Relaxed structures: C2/c Cu6Sn5(001) on Fd-3m YRh2(110)

2 cells of Cu6Sn5(001) on 2 of YRh2(110), with [010] along [001]; the film is strained by +3.4% and −3.3% in the plane and +0.1% along its normal. The learned potential PET-MAD placed the film on the substrate, for up to three pairs of terminations. DFT then relaxed up to 6 Å on each side of the interface, with the rest of the substrate held and the rest of the film rigid, and the same atoms of each slab alone.

The strained slab of C2/c Cu6Sn5(001) alone (36 Cu and 30 Sn atoms), relaxed in r2SCAN+rVV10:
66
Lattice="0 7.4819 0 -10.581 0 0 0 0 26.88" pbc="T T F"
Sn -9.937 3.67 6.775
Sn -4.646 7.411 6.775
Cu -8.852 1.298 6.875
Cu -3.561 5.039 6.875
Cu -0.593 1.389 7.563
Cu -5.883 5.13 7.563
Sn -6.947 2.676 7.821
Sn -1.657 6.417 7.821
Cu -1.741 3.648 7.884
Cu -7.031 7.389 7.884
Cu -2.898 1.306 8.309
Cu -8.189 5.047 8.309
Sn -4.184 3.547 8.88
Sn -9.474 7.288 8.879
Cu -5.203 1.108 9.262
Cu -10.493 4.849 9.262
Sn -0.945 2.402 10.027
Sn -6.236 6.143 10.027
Cu -7.431 1.104 10.287
Cu -2.141 4.846 10.287
Sn -8.573 3.544 10.509
Sn -3.283 7.285 10.51
Cu -9.668 1.05 11.296
Cu -4.377 4.79 11.296
Sn -5.361 2.304 11.649
Sn -0.07 6.045 11.649
Cu -1.392 0.882 12.232
Cu -6.682 4.623 12.232
Cu -7.817 2.276 12.681
Sn -2.532 3.335 12.684
Cu -2.527 6.017 12.681
Sn -7.822 7.076 12.684
Cu -3.663 0.881 13.139
Cu -8.954 4.622 13.139
Sn -10.248 2.26 13.739
Sn -4.957 6.001 13.739
Cu -5.957 1.046 14.058
Cu -0.667 4.787 14.058
Sn -7.015 3.57 14.832
Sn -1.725 7.311 14.832
Cu -8.176 1.07 15.112
Cu -2.885 4.811 15.112
Sn -4.095 2.342 15.362
Sn -9.385 6.083 15.362
Cu -10.405 1.075 16.166
Cu -5.115 4.816 16.166
Sn -0.815 3.58 16.471
Sn -6.105 7.321 16.471
Cu -2.117 1.3 17.062
Cu -7.407 5.041 17.062
Sn -8.518 2.599 17.476
Cu -3.29 3.614 17.468
Sn -3.227 6.34 17.476
Cu -8.58 7.355 17.468
Cu -4.4 1.314 17.904
Cu -9.691 5.055 17.904
Sn -5.769 3.639 18.712
Sn -0.478 7.38 18.712
Cu -6.675 1.072 18.811
Cu -1.384 4.813 18.811
Cu -8.989 1.143 19.633
Cu -3.698 4.883 19.633
Sn -2.525 2.346 19.734
Sn -7.816 6.087 19.734
Sn -10.056 3.491 20.091
Sn -4.765 7.232 20.091

The interface (36 Cu, 40 Rh, 30 Sn and 20 Y atoms), relaxed in r2SCAN+rVV10:
126
Lattice="0 7.4819 0 -10.581 0 0 0 0 40.32" pbc="T T F"
Y -10.574 2.005 7.123
Y -5.284 2.005 7.123
Y -7.928 7.344 7.123
Y -2.638 7.344 7.123
Rh -9.255 4.677 7.2
Rh -6.608 4.67 7.2
Rh -3.964 4.677 7.2
Rh -1.317 4.67 7.2
Rh -7.934 2.751 8.236
Rh -2.643 2.751 8.236
Rh -5.29 6.596 8.236
Rh 0.001 6.596 8.236
Rh -9.255 0.931 9.613
Rh -6.609 0.936 9.611
Rh -3.964 0.931 9.613
Rh -1.319 0.936 9.611
Y -10.578 3.762 9.716
Y -5.287 3.762 9.716
Y -7.932 5.59 9.718
Y -2.642 5.59 9.718
Rh -7.935 2.803 10.906
Rh -2.645 2.803 10.906
Rh -5.29 6.547 10.907
Rh 0 6.547 10.907
Y -7.936 0 12.278
Y -2.645 0 12.278
Y -5.29 1.871 12.278
Y 0 1.871 12.278
Rh -9.258 4.676 12.278
Rh -6.613 4.676 12.278
Rh -3.968 4.676 12.278
Rh -1.323 4.676 12.278
Rh -7.936 2.806 13.601
Rh -2.645 2.806 13.601
Rh -5.29 6.547 13.601
Rh 0 6.547 13.601
Rh -9.273 0.95 14.887
Rh -6.624 0.944 14.942
Rh -3.996 0.937 14.867
Rh -1.325 0.944 14.905
Y -5.298 3.707 14.933
Y -2.638 5.537 14.863
Y -0.005 3.7 14.954
Y -7.952 5.57 14.954
Rh -5.298 6.508 16.153
Rh -10.545 6.604 16.213
Rh -2.719 2.746 16.291
Rh -7.984 2.78 16.256
Rh -1.339 4.696 17.323
Y -2.71 7.424 17.354
Rh -6.612 4.656 17.468
Y -7.984 7.447 17.53
Rh -3.993 4.694 17.603
Rh -9.297 4.755 17.634
Y -5.307 1.977 17.686
Y -0.022 2.099 17.815
Rh -5.383 6.661 18.784
Rh -0.411 6.54 18.901
Rh -7.963 2.568 18.994
Rh -2.394 3.153 19.141
Sn -7.767 5.148 19.809
Cu -3.13 5.965 19.847
Sn -1.996 0.84 20.174
Sn -4.651 3.839 20.244
Sn -9.384 0.496 20.337
Sn -6.379 0.943 20.531
Sn -1.053 5.002 21.029
Cu -0.16 2.589 21.121
Cu -5.392 6.171 21.273
Cu -6.899 3.246 21.541
Cu -2.533 2.728 21.944
Cu -7.75 6.595 22.093
Cu -3.445 5.072 22.383
Sn -3.719 0.292 22.608
Cu -8.803 1.493 22.587
Sn -9.106 4.142 22.619
Cu -4.798 2.789 22.917
Cu -10.052 6.614 22.909
Sn -0.776 1.378 23.535
Sn -6.026 5.142 23.569
Cu -1.764 6.365 23.819
Cu -7.078 2.695 23.936
Sn -2.794 3.814 24.556
Sn -8.08 0.135 24.664
Cu -9.316 2.585 24.958
Cu -3.976 6.287 24.957
Sn -5.189 1.384 25.196
Sn -10.48 5.125 25.196
Cu -0.947 2.584 25.967
Cu -6.238 6.325 25.967
Sn -1.944 0.056 26.287
Sn -7.235 3.797 26.287
Cu -3.24 2.424 26.89
Cu -8.531 6.165 26.89
Cu -4.375 0.078 27.339
Sn -9.671 1.137 27.341
Cu -9.666 3.819 27.339
Sn -4.38 4.878 27.341
Cu -5.512 2.424 27.796
Cu -0.221 6.165 27.796
Sn -6.806 0.062 28.397
Sn -1.515 3.803 28.397
Cu -7.804 2.573 28.721
Cu -2.514 6.314 28.721
Sn -3.613 1.329 29.526
Sn -8.904 5.07 29.526
Cu -10.037 2.645 29.752
Cu -4.746 6.386 29.752
Sn -0.634 0.187 29.989
Sn -5.924 3.928 29.989
Cu -1.696 2.616 30.778
Cu -6.987 6.357 30.778
Sn -8.011 1.341 31.129
Sn -2.721 5.082 31.129
Cu -3.994 2.82 31.73
Cu -9.284 6.561 31.73
Sn -5.242 0.457 32.18
Cu -10.44 1.436 32.152
Sn -10.532 4.198 32.18
Cu -5.149 5.177 32.152
Cu -6.307 2.912 32.45
Cu -1.016 6.653 32.45
Sn -2.245 1.442 33.246
Cu -8.625 2.816 33.162
Sn -7.536 5.183 33.246
Cu -3.335 6.557 33.162

The strained slab of C2/c Cu6Sn5(001) alone (36 Cu and 30 Sn atoms), relaxed in r2SCAN+rVV10:
66
Lattice="0 7.4819 0 -10.581 0 0 0 0 26.88" pbc="T T F"
Sn -7.46 5.809 6.507
Sn -2.296 1.346 6.895
Sn -4.243 3.925 7.121
Cu -3.253 6.419 7.388
Sn -9.945 7.433 7.418
Sn -6.672 1.204 8.104
Cu -0.29 2.458 8.211
Sn -1.215 5.04 8.287
Cu -5.544 6.254 8.278
Cu -6.684 3.914 8.377
Cu -2.579 2.781 9.158
Cu -7.89 6.404 9.162
Cu -8.984 1.306 9.528
Sn -9.125 3.993 9.457
Sn -3.8 0.366 9.557
Cu -3.657 5.084 9.556
Cu -4.913 2.789 9.865
Cu -10.173 6.455 10.026
Sn -0.871 1.306 10.585
Sn -6.104 5.111 10.683
Cu -7.175 2.6 10.832
Cu -1.891 6.332 10.881
Sn -8.17 0.063 11.639
Sn -2.876 3.812 11.653
Cu -9.388 2.556 11.928
Cu -4.076 6.289 11.978
Sn -5.268 1.343 12.233
Sn -10.559 5.084 12.233
Cu -1.026 2.543 13.004
Cu -6.317 6.284 13.004
Sn -2.023 0.015 13.324
Sn -7.314 3.756 13.324
Cu -3.319 2.384 13.926
Cu -8.61 6.125 13.926
Cu -4.454 0.037 14.375
Sn -9.749 1.096 14.378
Cu -9.745 3.778 14.375
Sn -4.459 4.837 14.378
Cu -5.59 2.383 14.833
Cu -0.3 6.124 14.833
Sn -6.884 0.021 15.433
Sn -1.594 3.762 15.433
Cu -7.883 2.533 15.758
Cu -2.593 6.274 15.758
Sn -3.692 1.288 16.563
Sn -8.983 5.029 16.563
Cu -10.116 2.604 16.788
Cu -4.825 6.345 16.788
Sn -0.713 0.147 17.026
Sn -6.003 3.888 17.026
Cu -1.775 2.576 17.815
Cu -7.066 6.316 17.815
Sn -8.09 1.3 18.165
Sn -2.8 5.041 18.165
Cu -4.073 2.779 18.767
Cu -9.363 6.52 18.767
Sn -5.32 0.416 19.217
Cu -10.519 1.395 19.188
Sn -0.03 4.157 19.217
Cu -5.228 5.136 19.188
Cu -6.386 2.871 19.487
Cu -1.095 6.612 19.487
Cu -8.704 2.775 20.199
Cu -3.414 6.516 20.199
Sn -2.324 1.401 20.282
Sn -7.615 5.142 20.282

The interface (36 Cu, 40 Rh, 30 Sn and 20 Y atoms), relaxed in r2SCAN+rVV10:
126
Lattice="0 7.4819 0 -10.581 0 0 0 0 40.32" pbc="T T F"
Y -10.574 2.005 7.057
Y -5.284 2.005 7.057
Rh -9.255 4.677 7.135
Rh -6.608 4.67 7.134
Rh -3.964 4.677 7.135
Rh -1.317 4.67 7.134
Y -7.928 7.344 7.057
Y -2.638 7.344 7.057
Rh -7.934 2.751 8.17
Rh -2.643 2.751 8.17
Rh -5.29 6.596 8.171
Rh 0.001 6.596 8.171
Rh -9.255 0.931 9.547
Rh -6.609 0.936 9.545
Rh -3.964 0.931 9.547
Rh -1.319 0.936 9.545
Y -10.578 3.762 9.65
Y -5.287 3.762 9.65
Y -7.932 5.59 9.652
Y -2.642 5.59 9.652
Rh -7.935 2.803 10.84
Rh -2.645 2.803 10.84
Rh -5.29 6.547 10.841
Rh 0 6.547 10.841
Y -7.936 0 12.212
Y -2.645 0 12.212
Y -5.29 1.871 12.212
Y 0 1.871 12.212
Rh -9.258 4.676 12.212
Rh -6.613 4.676 12.212
Rh -3.968 4.676 12.212
Rh -1.323 4.676 12.212
Rh -7.936 2.806 13.535
Rh -2.645 2.806 13.535
Rh -5.29 6.547 13.535
Rh 0 6.547 13.535
Rh -9.242 0.932 14.84
Rh -6.617 0.916 14.833
Rh -1.317 0.928 14.84
Y -0.013 3.738 14.848
Y -7.936 5.574 14.845
Rh -3.957 0.912 14.857
Y -5.294 3.752 14.883
Y -2.639 5.665 14.874
Rh -2.629 2.767 16.13
Rh -7.9 2.766 16.168
Rh -5.292 6.527 16.161
Rh -10.562 6.614 16.179
Y -5.294 1.839 17.436
Rh -3.943 4.626 17.36
Rh -9.287 4.663 17.352
Rh -1.303 4.672 17.357
Y -10.509 1.906 17.545
Y -7.82 7.232 17.546
Rh -6.597 4.597 17.636
Y -2.611 7.329 17.791
Rh -2.532 2.877 18.762
Rh -5.113 6.589 18.843
Rh -8.09 2.711 18.86
Rh -0.108 6.526 18.882
Cu -0.353 3.984 19.742
Cu -8.709 5.096 19.708
Sn -4.88 3.819 19.775
Cu -4.012 1.218 20.011
Sn -9.061 0.589 20.14
Cu -6.385 1.161 20.073
Sn -1.387 1.425 20.582
Sn -6.723 6.019 20.839
Cu -2.512 4.161 21.16
Sn -3.51 6.706 21.521
Sn -8.695 3.27 21.573
Sn -0.484 5.8 21.787
Cu -7.671 0.858 22.227
Cu -4.771 4.614 22.352
Cu -10.088 0.768 22.514
Sn -5.602 2.174 22.631
Cu -0.608 3.111 22.607
Cu -5.864 6.871 23.041
Cu -1.795 0.664 23.188
Cu -7.027 4.466 23.311
Sn -2.956 3.168 23.756
Sn -8.461 6.661 23.95
Cu -9.434 4.248 24.054
Cu -4.03 0.652 24.152
Sn -10.45 1.815 24.92
Sn -5.079 5.523 25.004
Cu -6.303 0.53 25.196
Cu -1.013 4.271 25.196
Sn -7.47 3.041 25.482
Sn -2.179 6.781 25.482
Cu -8.519 0.499 26.253
Cu -3.228 4.24 26.253
Sn -4.225 1.712 26.573
Sn -9.516 5.453 26.573
Cu -0.231 0.34 27.175
Cu -5.521 4.081 27.175
Cu -6.656 1.734 27.624
Sn -1.37 2.794 27.627
Cu -1.366 5.475 27.624
Sn -6.661 6.534 27.627
Cu -2.502 0.339 28.082
Cu -7.792 4.08 28.082
Sn -9.121 1.77 28.673
Sn -3.831 5.511 28.673
Cu -4.803 0.498 29.005
Cu -10.093 4.239 29.005
Sn -5.892 2.993 29.814
Sn -0.602 6.734 29.814
Cu -7.03 0.566 30.013
Cu -1.739 4.307 30.013
Sn -2.931 1.855 30.238
Sn -8.222 5.596 30.238
Cu -9.267 0.598 31.025
Cu -3.977 4.339 31.025
Sn -10.284 3.115 31.526
Sn -4.993 6.856 31.526
Cu -0.957 0.801 31.967
Cu -6.247 4.542 31.967
Cu -2.155 3.122 32.365
Cu -7.445 6.862 32.365
Sn -7.45 2.058 32.462
Sn -2.16 5.799 32.462
Cu -3.241 0.821 32.697
Cu -8.532 4.562 32.697
Sn -4.604 2.944 33.34
Sn -9.894 6.685 33.34

The strained slab of C2/c Cu6Sn5(001) alone (36 Cu and 30 Sn atoms), relaxed in r2SCAN+rVV10:
66
Lattice="0 7.4819 0 -10.581 0 0 0 0 26.88" pbc="T T F"
Sn -9.803 6.796 6.642
Cu -3.252 0.928 6.687
Sn -4.582 3.085 6.935
Sn -0.994 1.857 7.25
Sn -6.515 5.555 7.19
Cu -5.48 0.527 7.443
Cu -0.1 4.329 7.49
Cu -7.782 0.299 8.265
Sn -8.687 2.775 8.333
Cu -2.455 4.085 8.284
Sn -3.437 6.589 8.457
Cu -8.781 5.412 8.662
Cu -10.061 0.575 9.207
Cu -4.748 4.39 9.251
Sn -5.912 1.941 9.613
Cu -5.876 6.666 9.636
Cu -0.586 2.941 9.676
Sn -0.719 5.688 9.655
Cu -1.768 0.65 10.037
Cu -7.026 4.371 10.101
Sn -3.042 2.933 10.68
Sn -8.298 6.794 10.785
Cu -4.056 0.456 10.975
Cu -9.345 4.232 10.962
Sn -10.343 1.698 11.758
Sn -5.056 5.448 11.773
Cu -6.265 0.463 12.054
Cu -0.974 4.204 12.054
Sn -7.431 2.973 12.34
Sn -2.141 6.714 12.34
Cu -8.48 0.432 13.111
Cu -3.19 4.173 13.111
Sn -4.187 1.645 13.431
Sn -9.477 5.386 13.431
Cu -0.192 0.273 14.034
Cu -5.482 4.013 14.034
Cu -6.617 1.667 14.483
Sn -1.332 2.726 14.485
Cu -1.327 5.408 14.483
Sn -6.622 6.467 14.485
Cu -2.463 0.272 14.94
Cu -7.754 4.013 14.94
Sn -9.083 1.702 15.531
Sn -3.792 5.443 15.531
Cu -4.764 0.431 15.863
Cu -10.055 4.172 15.863
Sn -5.854 2.926 16.673
Sn -0.563 6.667 16.673
Cu -6.991 0.498 16.872
Cu -1.701 4.239 16.872
Sn -2.893 1.788 17.096
Sn -8.183 5.529 17.096
Cu -9.229 0.531 17.884
Cu -3.938 4.272 17.884
Sn -10.245 3.048 18.384
Sn -4.955 6.789 18.384
Cu -0.918 0.734 18.825
Cu -6.209 4.475 18.825
Cu -2.116 3.054 19.224
Cu -7.407 6.795 19.224
Sn -7.412 1.99 19.32
Sn -2.121 5.731 19.32
Cu -3.203 0.754 19.555
Cu -8.493 4.495 19.555
Sn -4.565 2.877 20.199
Sn -9.855 6.618 20.199
